Relaxed structures: Tl3Ni on amorphous HfO2

The learned potential PET-MAD made the oxide and the electrode by melting and quenching. DFT then relaxed the atoms toward forces of 0.1 eV/Å.

A periodic stack of oxide and electrode (Hf42Ni13O84Tl37), relaxed in r2SCAN:
176
Lattice="10.5 0 0 0 10.5 0 0 0 27.2304" pbc="T T T"
O 7.716 0.328 0
O 4.266 3.254 0.019
Hf 3.576 1.283 0.208
O 10.409 10.093 0.17
O 2.309 5.328 0.414
O 9.277 2.777 0.465
Hf 7.296 2.234 0.616
Hf 6.604 6.386 0.57
Hf 6.14 9.72 0.59
O 2.096 7.925 0.843
O 4.998 8.005 0.876
O 7.637 8.211 1.029
O 4.805 5.592 1.058
O 5.482 1.184 1.313
O 10.191 7.638 1.309
O 0.026 4.77 1.369
Hf 0.641 2.849 1.511
O 2.879 10.469 1.589
O 8.092 5.63 1.812
Hf 0.883 9.409 1.763
O 2.682 2.597 2.009
Hf 1.2 6.302 2.014
Hf 4.406 3.891 2.102
O 6.364 3.446 2.169
O 0.58 1.021 2.382
O 7.959 1.589 2.563
O 6.175 9.703 2.636
Hf 8.608 7.58 2.82
O 9.521 9.516 2.848
O 3.041 7.029 3.001
Hf 4.762 8.259 3.171
O 6.404 7.168 3.336
Hf 2.765 0.92 3.447
Hf 7.995 3.983 3.395
Hf 6.201 1.088 3.532
O 1.727 4.846 3.527
O 9.883 3.056 3.634
O 10.291 6.715 3.629
O 4.442 2.212 3.703
Hf 9.488 0.799 3.76
O 1.683 9.562 3.774
O 4.55 4.817 3.858
O 4.366 10.168 4.235
O 8.081 5.538 4.567
O 6.802 2.986 4.652
O 7.663 0.352 4.825
O 1.629 1.76 4.808
Hf 3.111 6.064 4.799
O 8.353 8.061 4.81
Hf 1.101 3.656 5.01
O 4.523 7.514 5.106
O 10.085 0.014 5.528
Hf 4.928 3.434 5.456
Hf 6.576 6.787 5.52
O 1.538 7.1 5.584
Hf 9.766 6.504 5.696
Hf 1.211 9.122 5.695
O 2.923 4.197 5.808
O 10.393 4.679 6.147
O 4.979 1.51 6.237
O 5.669 5.121 6.245
Hf 8.385 9.467 6.226
O 6.374 8.899 6.317
Hf 4.686 10.077 6.312
O 2.773 9.74 6.649
O 10.091 8.32 6.711
O 8.05 6.623 6.909
Tl 7.51 4.535 8.207
Tl 0.699 1.16 8.835
Tl 4.516 6.708 9.116
Tl 8.012 1.117 9.225
Tl 2.708 3.75 9.348
Tl 5.237 10.073 9.284
Tl 8.797 8.35 9.536
Tl 0.518 6.162 9.761
Tl 2.203 8.938 10.197
Tl 5.173 2.259 10.694
Ni 4.605 4.778 10.987
Tl 10.478 3.41 11.235
Tl 7.274 5.779 11.342
Ni 2.916 6.658 11.322
Tl 2.411 1.084 11.712
Tl 5.056 8.699 11.838
Tl 9.852 10.418 11.872
Tl 7.7 2.124 12.351
Tl 2.841 4.422 12.791
Ni 4.859 6.289 12.79
Tl 0.716 7.139 12.755
Ni 6.05 4.158 13.025
Tl 7.909 8.456 13.084
Ni 8.459 4.324 13.625
Ni 0.358 4.623 13.588
Ni 9.965 2.34 13.67
Ni 0.91 0.199 13.91
Tl 4.703 1.966 13.931
Ni 6.918 6.123 14.108
Tl 3.132 9.347 14.247
Ni 5.499 8.096 14.385
Ni 9.317 6.324 14.494
Tl 1.748 2.369 15.014
Tl 4.535 5.797 15.388
Tl 10.242 8.704 15.35
Ni 9.841 3.935 15.594
Tl 6.4 0.036 15.708
Tl 7.092 3.391 15.746
Ni 7.582 7.9 15.673
Tl 9.268 1.062 15.828
Tl 1.371 5.616 16.005
Tl 4.003 3.267 16.997
Tl 8.737 5.885 17.055
Tl 2.225 8.242 17.091
Tl 5.375 8.047 17.334
Tl 3.645 0.347 17.697
Tl 0.287 3.102 17.963
Tl 8.336 8.861 18.235
Tl 0.347 0.047 18.493
Tl 6.096 5.149 18.512
O 3.548 0.39 20.33
O 0.538 5.592 20.339
O 8.009 3.959 20.399
O 8.29 7.337 20.735
Hf 9.092 5.574 20.906
Hf 2.086 1.552 21.013
O 6.271 9.506 21.062
O 2.519 3.463 21.247
O 0.256 1.204 21.497
Hf 4.889 0.155 21.771
O 5.394 2.29 21.784
Hf 1.669 5.295 21.944
Hf 7.112 3.43 22.083
Hf 7.649 8.561 22.151
O 9.707 9.221 22.251
O 7.695 5.291 22.541
O 3.747 5.393 22.457
O 10.225 5.306 22.66
O 3.06 1.305 22.784
O 3.814 9.026 22.766
O 8.67 2.559 22.912
Hf 3.893 3.306 22.929
Hf 9.658 0.621 23.027
O 1.829 7.102 22.996
O 7.679 0.027 23.102
O 6.037 7.387 23.245
Hf 3.984 7.122 23.552
O 5.765 4.041 23.696
O 1.712 4.056 23.732
Hf 0.239 8.161 23.701
O 8.685 7.574 23.798
O 5.291 0.348 23.864
Hf 10.009 3.841 24.016
O 1.093 10.002 24.054
O 0.073 1.96 24.443
Hf 7.371 6.234 24.371
Hf 3.559 10.1 24.527
O 3.76 2.954 24.922
Hf 6.978 0.239 25.041
O 8.388 4.489 24.999
O 9.182 10.311 25.111
O 3.362 5.735 25.292
O 3.665 8.222 25.303
O 0.082 7.922 25.623
Hf 5.565 3.865 25.692
Hf 0.55 0.601 25.787
O 6.668 2.165 25.795
Hf 2.259 4.154 25.816
O 0.254 4.552 25.822
O 5.863 5.999 25.828
O 6.982 8.894 25.85
O 2.474 0.252 26.079
O 4.896 0.055 26.344
O 8.322 6.606 26.427
Hf 9.012 8.651 26.609
O 1.497 2.34 26.944
Hf 9.123 4.818 27.039
Hf 3.506 6.93 27.051
O 7.082 4.254 27.168

A periodic stack of oxide and electrode (Hf42Ni13O84Tl37), relaxed in r2SCAN:
176
Lattice="10.5 0 0 0 10.5 0 0 0 27.3077" pbc="T T T"
O 4.802 8.79 0.005
O 5.393 3.162 0.138
Hf 0.911 3.645 0.066
O 0.597 8.584 0.305
Hf 1.081 0.056 0.4
O 6.784 5.16 0.465
O 9.284 0.014 0.624
Hf 4.643 5.123 0.646
O 9.294 6.805 0.632
O 3.061 6.855 0.639
O 7.346 8.652 0.656
Hf 7.709 3.382 0.994
Hf 3.779 2.186 1.112
Hf 0.953 6.709 1.075
O 5.43 0.671 1.224
Hf 7.426 6.835 1.417
O 1.82 2.568 1.646
O 2.462 9.507 1.768
O 9.577 2.729 1.863
O 0.69 4.877 1.861
Hf 4.075 8.353 1.896
O 5.406 6.683 2.106
O 4.157 4 2.235
O 0.601 0.359 2.391
Hf 9.12 0.709 2.565
O 7.383 1.981 2.561
O 7.251 4.574 2.853
O 0.311 7.553 2.95
O 3.985 1.586 3.059
O 7.609 10.019 3.197
Hf 5.86 0.751 3.25
Hf 0.625 3.271 3.255
O 7.983 7.125 3.341
O 4.847 9.43 3.368
Hf 1.261 9.291 3.486
O 2.92 7.644 3.55
O 2.084 4.573 4.125
Hf 3.726 3.329 4.171
Hf 6.291 5.953 4.237
O 9.595 1.948 4.268
O 9.714 4.464 4.27
Hf 7.93 3.323 4.404
Hf 9.841 6.442 4.399
O 1.884 2.154 4.522
O 5.85 2.522 4.543
O 9.919 9.884 4.45
O 4.513 5.199 4.75
Hf 2.745 6.333 4.997
Hf 7.784 8.903 4.952
O 2.47 9.91 4.983
O 6.076 7.777 5.149
O 6.136 10.447 5.271
Hf 4.414 9.092 5.413
O 7.303 4.889 5.477
O 0.906 6.701 5.568
O 8.835 7.392 5.75
Hf 9.473 0.841 6.025
Hf 2.425 1.102 6.108
O 7.81 2.076 6.142
O 3.886 2.577 6.148
O 3.635 7.533 6.315
Hf 5.706 1.618 6.402
O 8.367 9.869 6.61
O 4.186 0.135 6.786
O 0.684 1.015 6.988
Tl 10.245 8.06 7.784
Tl 7.979 5.56 8.356
Tl 4.269 6.067 8.65
Tl 5.933 3.304 8.887
Tl 9.468 2.781 9.422
Tl 6.74 8.296 9.37
Tl 4.99 0.558 10.041
Tl 8.245 0.14 10.389
Tl 3.879 8.179 11.11
Tl 3.837 3.808 11.156
Tl 0.767 9.493 11.328
Tl 1.403 2.029 11.446
Tl 6.367 5.98 11.396
Tl 7.028 3.137 11.758
Tl 10.005 4.652 12.018
Ni 9.219 1.766 12.273
Tl 8.964 7.411 12.427
Tl 1.675 6.802 12.724
Ni 4.105 5.812 12.8
Ni 7.072 1.02 13.102
Tl 6.2 9.074 13.096
Ni 8.838 9.951 13.064
Ni 2.235 4.193 13.201
Tl 4.575 1.529 13.413
Ni 0.422 0.543 13.566
Ni 0.12 2.908 13.822
Ni 0.301 8.672 13.969
Ni 2.255 2.051 14.246
Ni 4.259 7.73 14.256
Tl 2.647 9.806 14.529
Ni 8.931 1.355 14.59
Ni 2.929 5.785 14.864
Tl 5.69 5.618 15.033
Ni 1.359 4.075 15.421
Tl 8.924 3.808 15.62
Tl 8.801 9.335 15.601
Tl 0.483 6.565 15.675
Tl 6.647 1.237 15.98
Tl 3.784 3.36 16.075
Tl 0.641 1.409 16.259
Tl 5.734 8.757 16.276
Tl 3.066 7.437 17.019
Tl 8.37 6.384 17.153
Tl 6.382 3.732 17.88
Tl 0.484 9.224 17.868
Tl 3.871 0.601 17.964
Tl 1.014 4.032 17.979
Tl 8.995 1.822 18.604
Tl 7.719 9.284 18.617
Tl 5.579 6.746 18.719
O 1.491 9.971 20.422
O 3.707 4.405 20.5
O 1.316 6.401 20.506
O 4.236 0.983 20.76
Hf 1.857 4.51 20.872
O 9.268 7.871 20.973
Hf 0.855 8.207 21.205
O 1.493 2.452 21.381
O 4.845 7.022 21.513
Hf 2.485 0.671 21.647
O 7.878 0.689 21.607
Hf 5.229 5.01 21.604
O 6.261 3.117 21.689
Hf 5.908 1.047 22.011
O 9.694 4.094 22.049
Hf 8.319 9.28 22.137
O 6.167 9.458 22.101
Hf 9.194 6.177 22.335
O 7.177 5.367 22.36
O 2.403 8.805 22.534
Hf 4.49 8.55 22.653
O 2 4.504 22.915
O 0.386 7.033 22.919
O 10.214 9.498 22.859
Hf 7.838 3.433 23.06
O 4.141 0.237 23.155
O 7.869 7.591 23.248
Hf 0.653 2.956 23.309
O 4.637 5.153 23.462
O 1.714 1.203 23.622
O 6.703 1.777 23.807
O 9.349 2.283 24.109
O 8.96 5.212 24.129
Hf 6.553 6.266 24.334
Hf 0.906 8.542 24.285
O 5.129 7.864 24.404
O 6.809 4.185 24.739
O 3.957 2.79 24.826
Hf 2.982 4.745 24.774
O 2.355 6.731 24.852
Hf 3.23 0.807 24.951
O 1.237 3.628 25.134
O 2.658 9.315 25.279
O 10.044 7.553 25.353
Hf 5.846 2.579 25.466
O 5.166 0.592 25.669
O 7.912 9.986 25.687
O 0.032 10.064 25.653
Hf 9.186 1.16 25.79
O 7.578 6.851 25.938
Hf 3.734 7.66 25.942
Hf 9.303 5.71 25.989
O 4.683 5.813 25.966
O 0.734 5.633 26.714
O 0.274 1.785 26.823
O 7.456 1.825 26.791
Hf 9.145 8.702 26.76
O 2.811 0.984 27.001
O 9.174 3.953 26.972
Hf 6.305 10.199 27.024
O 2.975 4.068 27.091

A periodic stack of oxide and electrode (Hf42Ni13O84Tl37), relaxed in r2SCAN:
176
Lattice="10.5 0 0 0 10.5 0 0 0 27.3339" pbc="T T T"
Hf 5.712 2.143 0.011
Hf 8.424 5.001 0.037
Hf 8.895 9.38 0.203
Hf 5.752 7.061 0.313
O 4.796 0.405 0.453
O 2.07 0.575 0.615
O 7.078 8.843 0.782
O 1.515 5.504 0.924
O 10.007 7.849 0.995
O 5.131 3.58 1.244
O 2.09 8.265 1.175
O 7.102 1.284 1.268
O 7.159 5.901 1.467
O 4.059 6.013 1.492
O 4.626 8.539 1.464
O 9.581 4.981 1.645
O 0.18 2.381 1.79
O 2.704 3.331 1.797
O 9.666 10.212 1.889
Hf 5.849 10.194 2.175
Hf 0.867 4.298 2.408
Hf 2.569 1.301 2.503
Hf 8.719 1.622 2.5
Hf 0.329 8.586 2.736
O 4.404 0.947 2.891
Hf 4.323 4.33 2.878
Hf 3.634 7.542 3.01
O 7.838 3.369 3.057
Hf 8.276 5.349 3.221
O 1.784 10.085 3.264
O 9.344 7.226 3.444
O 7.419 0.198 3.505
O 1.609 7.088 3.453
O 4.973 6.061 3.78
O 5.068 9.008 3.804
O 2.433 4.68 3.888
O 10.07 4.419 4.093
O 9.576 1.444 4.365
O 1.994 2.004 4.353
O 4.805 3.345 4.609
O 10.319 9.251 4.706
O 7.539 6.215 5.001
O 3.358 7.639 5.12
Hf 1.18 0.213 5.217
Hf 1.826 6.199 5.336
Hf 7.901 0.398 5.412
Hf 9.085 7.639 5.391
Hf 9.918 3.016 5.678
Hf 2.834 3.366 5.743
Hf 4.595 9.351 5.713
Hf 5.398 6.123 5.816
O 5.935 0.542 5.891
O 2.825 10.164 6.089
O 7.987 2.359 6.221
Hf 5.843 2.752 6.249
O 1.081 4.202 6.209
O 3.492 5.291 6.215
O 0.181 6.876 6.203
O 8.127 9.169 6.241
O 0.449 1.567 6.515
O 5.477 7.878 6.707
O 6.138 4.591 6.805
O 4.051 2.499 7.023
Tl 0.315 9.781 8.735
Tl 4.45 0.745 9.238
Tl 7.37 8.219 9.258
Tl 1.712 2.428 9.811
Tl 9.848 4.387 9.786
Tl 2.73 7.366 9.823
Tl 7.387 2.224 9.855
Tl 10.235 7.299 11.152
Tl 4.494 3.183 11.383
Tl 1.975 10.158 11.409
Tl 5.249 9.044 11.494
Tl 9.162 10.263 11.561
Tl 7.155 4.963 11.75
Tl 1.481 4.905 12.09
Tl 4.303 6.309 12.478
Ni 2.364 2.226 12.648
Tl 6.655 1.216 12.686
Tl 10.166 2.327 12.673
Tl 7.795 7.876 13.094
Ni 4.097 0.499 13.176
Ni 3.214 8.808 13.37
Ni 3.32 4.181 13.728
Ni 1.844 0.277 13.96
Tl 9.41 5.114 13.951
Tl 0.727 8.25 14.073
Ni 9.94 0.11 14.223
Ni 5.439 9.189 14.152
Tl 5.746 3.71 14.596
Ni 1.465 5.805 14.623
Ni 7.609 10.037 14.617
Ni 3.391 2.05 14.833
Ni 5.566 0.973 15.067
Tl 3.504 7.305 15.548
Ni 3.591 10.17 15.465
Tl 8.233 1.795 15.709
Tl 6.485 6.645 15.694
Tl 0.995 1.586 16.056
Tl 2.785 4.242 16.302
Tl 9.36 9.185 16.374
Tl 5.985 9.455 16.853
Tl 0.13 6.293 17.036
Tl 8.15 4.399 17.068
Tl 4.549 1.788 17.468
Tl 2.077 9.515 17.499
Tl 2.791 6.504 18.627
Tl 7.962 7.257 18.602
Ni 10.385 8.722 18.689
Tl 5.48 4.795 18.784
Tl 9.257 0.786 18.941
Tl 0.604 3.415 18.856
O 1.74 1.123 20.218
O 0.287 8.017 20.411
O 3.179 9.203 20.91
Hf 1.24 9.749 20.924
O 4.885 0.835 20.997
O 3.74 3.672 20.995
Hf 3.203 1.813 21.335
O 6.987 8.927 21.322
O 6.841 3.845 21.428
O 9.057 5.779 21.374
O 7.753 1.198 21.593
O 10.011 2.978 21.689
Hf 7.333 6.988 21.659
O 5.275 7.066 21.669
Hf 4.937 9.28 21.746
Hf 3.902 5.475 21.806
O 10.117 0.041 21.945
O 2.053 5.978 21.909
Hf 0.298 6.892 22.059
Hf 6.146 2.099 22.201
Hf 8.553 4.127 22.392
Hf 8.21 10.046 22.648
O 2.055 0.745 22.822
O 8.912 7.969 22.773
O 1.208 8.555 22.889
Hf 0.111 1.731 23.079
O 6.14 0.08 23.152
O 4.235 2.156 23.209
O 4.574 5.029 23.599
O 7.378 5.809 23.56
O 4.118 9.055 23.582
O 1.569 3.255 23.787
O 10.265 5.934 23.847
O 6.935 3.082 23.952
O 8.981 0.827 24.064
O 9.483 3.338 24.147
Hf 2.25 9.617 24.191
O 7.368 8.81 24.655
Hf 3.019 2.159 24.773
Hf 8.696 7.197 24.758
Hf 6.002 4.795 24.87
Hf 5.667 9.852 24.986
Hf 0.531 4.469 25.129
O 1.159 0.947 25.181
O 3.673 0.263 25.431
Hf 8.301 2.14 25.416
O 6.595 0.997 25.789
O 2.035 5.736 25.853
O 9.809 8.433 25.918
O 2.048 8.614 25.936
O 4.403 3.142 25.959
O 7.29 6.353 26.158
O 9.848 5.904 26.282
O 4.923 8.448 26.305
O 1.873 3.194 26.414
O 4.872 5.643 26.433
O 7.139 3.599 26.535
O 9.765 3.327 26.571
O 9.286 0.794 26.795
Hf 0.95 7.203 27.019
Hf 0.597 1.686 27.074
Hf 3.219 4.681 27.226
Hf 3.359 9.474 27.315
